Relaxed surfaces of KBa3Ga5Se10Cl2 (P1)

Miller indices refer to the conventional cell with roughly a = 8.8 Å, b = 8.8 Å, c = 10.0 Å, alpha = 64.2°, beta = 64.3°, gamma = 90.0°. A slab's termination, or an adsorbate's site, needn't be the most stable one. Unless it was free, the lattice is the bulk crystal's, which may come from another functional.

A (101) slab (6 Ba, 4 Cl, 10 Ga, 2 K and 20 Se atoms), relaxed in r2SCAN+rVV10 with the first 17 atoms held:
42
Lattice="8.631 0 0 4.2904 8.9676 0 0 0 30.4742" pbc="T T F"
Ba 8.415 1.592 12.673
Cl 6.298 8.428 12.789
Ga 9.793 5.366 12.979
Se 2.806 3.646 13.255
Ba 5.288 5.758 13.944
K 4.305 0.519 14.591
Cl 6.387 2.935 14.7
Se 8.752 5.775 15.09
Se 11.701 8.164 15.384
Se 1.241 1.884 15.934
Ga 10.609 6.332 16.498
Se 3.811 4.791 16.876
Ga 4.629 8.918 17.017
Se 6.248 7.177 17.232
Ga 2.832 2.713 17.542
Ba 7.564 3.682 17.521
Se 4.727 1.294 17.83
Se 7.206 3.683 7.912
Se 9.831 6.397 8.409
Ga 6.787 1.902 9.288
Ga 9.036 4.33 9.336
Se 8.287 0.092 9.427
Se 2.043 2.614 9.54
Ga 11.385 7.068 10.104
Ba 7.428 7.832 10.111
Se 4.681 5.689 10.471
Se 5.212 1.698 11.013
Ga 3.652 3.584 10.962
Se 7.958 4.69 11.553
Se 10.328 7.564 12.197
Ga 7.923 8.246 18.583
Se 9.593 6.512 18.676
Se 7.993 0.546 19.093
Se 1.917 3.285 19.682
Ba 4.115 6.329 19.913
Cl 6.164 4.076 20.3
Ga 1.085 1.27 20.725
Se 7.024 8.404 20.836
Ba 5.75 1.047 21.258
K 8.694 5.01 21.863
Cl 10.851 7.176 22.119
Se 8.579 1.776 22.661

A (101) slab (6 Ba, 4 Cl, 10 Ga, 2 K and 20 Se atoms), relaxed in r2SCAN+rVV10 with the first 14 atoms held:
42
Lattice="8.631 0 0 4.2904 8.9676 0 0 0 30.0799" pbc="T T F"
Ga 3.699 3.489 12.468
Se 5.332 1.748 12.637
Se 7.901 4.719 13.074
Se 10.461 7.502 13.594
Ba 8.415 1.592 14.113
Cl 6.298 8.428 14.229
Ga 9.793 5.366 14.42
Se 2.806 3.646 14.696
Ba 5.288 5.758 15.384
K 4.305 0.519 16.031
Cl 6.387 2.935 16.14
Se 8.752 5.775 16.531
Se 11.701 8.164 16.825
Se 1.241 1.884 17.375
Ba 1.303 1.125 8.505
Cl 6.136 7.228 8.703
Se 4.474 1.018 8.833
K 4.46 4.644 8.811
Se 7.424 3.365 9.283
Se 9.944 6.082 9.829
Ga 6.167 1.574 10.358
Se 8.036 0.062 10.842
Ga 8.924 4.216 10.937
Se 1.89 2.447 11.323
Ga 11.452 6.908 11.502
Ba 7.698 7.967 11.453
Se 4.746 5.549 11.867
Ga 10.577 6.355 17.949
Se 3.781 4.768 18.241
Ga 4.656 8.905 18.434
Se 6.307 7.182 18.658
Ga 2.858 2.687 18.979
Ba 7.535 3.646 19.052
Se 4.709 1.237 19.211
Ga 8.027 8.199 20.042
Se 9.663 6.465 20.165
Se 7.906 0.465 20.565
Se 1.809 3.29 21.098
Ba 4.312 6.214 21.19
Ga 1.37 1.048 21.462
Cl 6.35 4.221 21.706
Se 6.992 8.308 22.268

A (011) slab (6 Ba, 4 Cl, 10 Ga, 2 K and 20 Se atoms), relaxed in r2SCAN+rVV10 with the first 18 atoms held:
42
Lattice="8.6054 0 0 -4.1835 8.9279 0 0 0 30.4607" pbc="T T F"
Se 5.845 5.859 12.785
Ga 3.983 7.372 12.963
K -0.057 8.39 13.095
Se 2.985 2.928 13.298
Ga 1.429 4.734 13.446
Se 0.567 0.49 13.695
Ga 7.34 2.018 13.979
Se 2.377 6.61 14.571
Se -0.177 3.918 15.021
Se 5.466 1.637 15.44
Ba 5.399 5.165 16.013
Cl -1.156 7.52 15.961
Ba 1.925 1.473 16.677
Se 3.9 8.222 17.3
Ga 6.513 1.119 17.514
Cl 3.076 4.125 17.746
Ba 0.927 6.31 17.986
Se -1.048 3.138 18.243
Se 1.073 6.639 7.832
Cl -0.946 2.925 8.347
Ba 5.579 0.742 8.948
Ba -1.869 5.837 9.405
Se 3.852 4.037 9.621
Ga 2.278 5.96 9.707
Cl -1.252 8.829 10.152
Se 3.571 7.829 10.572
Ba 0.951 2.138 10.734
Se 0.562 5.365 11.314
Se 6.378 2.217 11.752
Ga 4.678 3.912 11.947
Se 4.609 0.535 18.821
Se -2.362 6.244 19.45
Ga 4.718 8.132 19.635
Se 1.4 1.206 20.19
Ga -0.499 2.625 20.54
K 3.895 3.691 20.716
Se 2.917 7.174 20.812
Ga 5.565 0.063 21.094
Ga -0.846 6.424 21.246
Se 0.629 4.627 21.266
Se 6.408 2.051 22.067
Se -0.427 8.284 22.511

A (100) slab (6 Ba, 4 Cl, 10 Ga, 2 K and 20 Se atoms), relaxed in r2SCAN+rVV10 with the first 18 atoms held:
42
Lattice="8.631 0 0 4.2827 8.8487 0 0 0 30.5136" pbc="T T F"
Se 12.242 7.874 12.749
Ga 1.22 0.509 12.92
Ba 5.346 1.534 13.103
Ga 8.039 6.705 13.466
Se 8.81 2.512 13.699
Se 6.306 5.072 13.657
Ga 2.036 4.001 13.98
Se 7.146 8.673 14.522
Se 9.673 5.92 15.029
Se 3.869 3.498 15.485
Cl 6.445 0.667 15.894
Ba 4.124 7.085 15.948
Ba 7.622 3.452 16.767
Se 1.299 1.15 17.441
Ga 2.89 2.953 17.598
Cl 6.348 6.046 17.813
K 8.646 8.135 17.879
Se 10.511 5.015 18.258
Se 8.395 8.547 7.863
Cl 10.582 4.996 8.265
Ba 3.855 2.769 8.905
Ba 11.348 7.776 9.365
Se 5.619 6 9.732
Ga 7.216 7.896 9.766
Cl 6.459 1.916 10.232
Se 1.696 0.956 10.579
K 8.551 4.134 10.581
Se 8.947 7.327 11.374
Se 3.139 4.105 11.823
Ga 4.768 5.861 12.007
Se 4.781 2.432 18.956
Se 11.896 7.995 19.587
Ga 9.095 1.073 19.741
Se 8.015 3.134 20.277
Ga 9.931 4.555 20.542
Ba 5.584 5.507 20.657
Se 2.111 0.234 21.182
Ga 3.78 1.94 21.174
Ga 10.257 8.276 21.254
Se 8.796 6.471 21.429
Se 3.023 4.019 22.096
Se 5.615 1.267 22.569

A (010) slab (6 Ba, 4 Cl, 10 Ga, 2 K and 20 Se atoms), relaxed in r2SCAN+rVV10 with the first 14 atoms held:
42
Lattice="8.6054 0 0 -4.1757 8.8997 0 0 0 30.2046" pbc="T T F"
Ga 5.866 2.463 12.553
Se 4.26 0.696 12.698
Se 1.677 3.621 13.156
Se -0.786 6.451 13.749
Ba 1.231 0.518 14.282
Cl 3.337 7.396 14.321
Ga -0.184 4.274 14.532
Se 6.815 2.507 14.741
K 4.38 4.703 15.464
Cl 3.281 1.813 16.25
Ba 1.189 8.354 16.299
Se 0.821 4.741 16.653
Se -1.96 7.24 17.039
Se -0.268 1.051 17.555
K 4.383 8.878 8.297
Cl 3.66 5.992 8.661
Se 4.921 0.026 8.869
Ba 5.251 3.434 9.075
Se 2.178 2.452 9.431
Se -0.333 5.232 9.94
Ga 3.27 0.536 10.448
Se 7.445 1.651 10.965
Ga 0.602 3.281 11.026
Se -2.832 8.067 11.085
Ba 2.161 7.043 11.326
Ga -1.832 5.99 11.652
Se 4.858 4.581 12.02
Ga -0.971 5.333 18.095
Se 5.762 3.822 18.399
Ga -3.576 7.984 18.604
Se 3.292 6.325 18.716
Ba 2.169 2.743 19.118
Ga 6.745 1.822 19.212
Se 4.877 0.363 19.442
Ga 1.634 7.209 20.237
Se -0.004 5.478 20.307
Se -2.51 8.46 20.754
Se -0.814 2.388 21.326
Ba 5.316 5.258 21.325
Ga 8.182 0.133 21.664
Cl 3.251 3.296 21.823
Se 2.668 7.316 22.451

A (1-10) slab (6 Ba, 4 Cl, 10 Ga, 2 K and 20 Se atoms), relaxed in r2SCAN+rVV10 with the first 16 atoms held:
42
Lattice="9.8306 0 0 2.4153 9.6657 0 0 0 28.2805" pbc="T T F"
Se 4.093 2.659 11.847
Se 2.312 8.631 11.985
Ga 9.695 1.316 12.4
Ba 1.428 5.019 12.429
Se 7.411 1.888 12.747
Se 5.92 8.456 13.159
Ga 3.404 1.149 13.561
K 6.089 4.84 13.996
Se 1.245 1.938 14.284
Se 9.665 8.131 14.301
Ga 6.903 0.805 14.835
Cl 3.208 5.609 14.864
Se 9.111 4.614 15.442
Se 4.755 1.659 15.464
Ba 3.174 8.594 15.635
Ga 8.747 6.872 16.117
Se 3.682 3.332 8.117
K 12.098 9.335 8.567
Cl 6.904 0.774 8.816
Ga 2.947 5.336 9.103
Se 10.76 6.32 9.088
Se 5.511 9.38 9.309
Ga 2.784 2.003 9.937
Ba 6.774 3.522 9.96
Se 10.269 2.539 10.372
Se 4.604 5.939 10.693
Ga 4.552 8.299 11.219
Ba 8.588 8.665 11.17
Cl 8.226 5.624 11.685
Se 6.434 7.398 16.429
Se 8.207 1.081 16.821
Ga 8.071 3.429 17.322
Ba 2.278 4.083 17.325
Cl 2.231 1.049 17.928
Se 5.806 3.842 17.953
Se 10.005 7.513 18.057
Ba 5.084 0.131 18.38
Ga 5.611 6.216 18.415
Se 3.4 6.834 18.546
Se 9.427 3.756 19.328
Ga 8.787 5.996 19.38
Se 6.935 6.962 20.363
